Relaxed point defects in RbErS2 (R-3m)

Each is one defect in a periodic cell, named by the atoms that it adds and removes. Nearby atoms may have rearranged, and its site needn't be the most stable one. Unless it was free, the lattice is the bulk crystal's, which may come from another functional.

Er in place of one Rb atom (Er13Rb11S24, charge +2), relaxed in r2SCAN:
48
Lattice="-8.0359 2.3198 -7.6455 -2.009 -8.1192 -7.6455 -10.0449 1.1599 7.6455" pbc="T T T"
Er -10.033 -3.487 -11.609
S -10.045 -5.801 -10.169
S -6.112 -5.761 -10.082
S -12.058 -2.402 -10.112
S -8.049 -2.416 -10.081
Rb -8.1 -4.678 -7.666
Rb -10.123 -1.343 -7.661
Rb -15.881 -4.661 -7.627
Rb -12.024 -4.694 -7.647
Rb -4.087 -4.522 -7.644
Rb -5.959 -1.279 -7.646
S -3.854 -7.058 -5.661
S -18.235 -3.569 -5.664
S -8.04 0.182 -5.651
S -6.04 -3.487 -5.28
S -12.099 -0.027 -5.287
S -8.125 -6.979 -5.182
S -13.992 -3.518 -5.174
S -10.107 -3.55 -5.183
Er -10.011 1.181 -3.973
Er -6.025 1.174 -3.963
Er -6.083 -5.793 -3.851
Er -8.06 -2.369 -3.853
Er -4.08 -2.359 -3.815
Er -16.023 -2.289 -3.836
Er -12.031 -2.26 -3.8
Er -14.002 1.148 -3.799
Er -14.067 -5.817 -3.691
Er -10.08 -5.82 -3.678
S -9.986 -1.092 -2.462
S -6.098 -1.125 -2.468
S -11.969 2.338 -2.462
S -7.994 -4.616 -2.369
S -14.053 -1.157 -2.371
S -12.054 -4.837 -1.981
S -1.842 -1.067 -1.966
S -16.238 2.416 -1.984
Rb -6.029 -3.482 -0.004
Rb -9.966 -3.303 0.016
Rb -11.992 0.036 0.015
Rb -4.213 0.021 -0.016
Rb -8.068 0.052 -0.001
S -12.045 -2.222 2.435
S -13.974 1.115 2.436
S -8.033 -2.239 2.466
S -10.046 1.158 2.52
Er -10.058 -1.157 3.955
Er -10.045 1.161 7.608
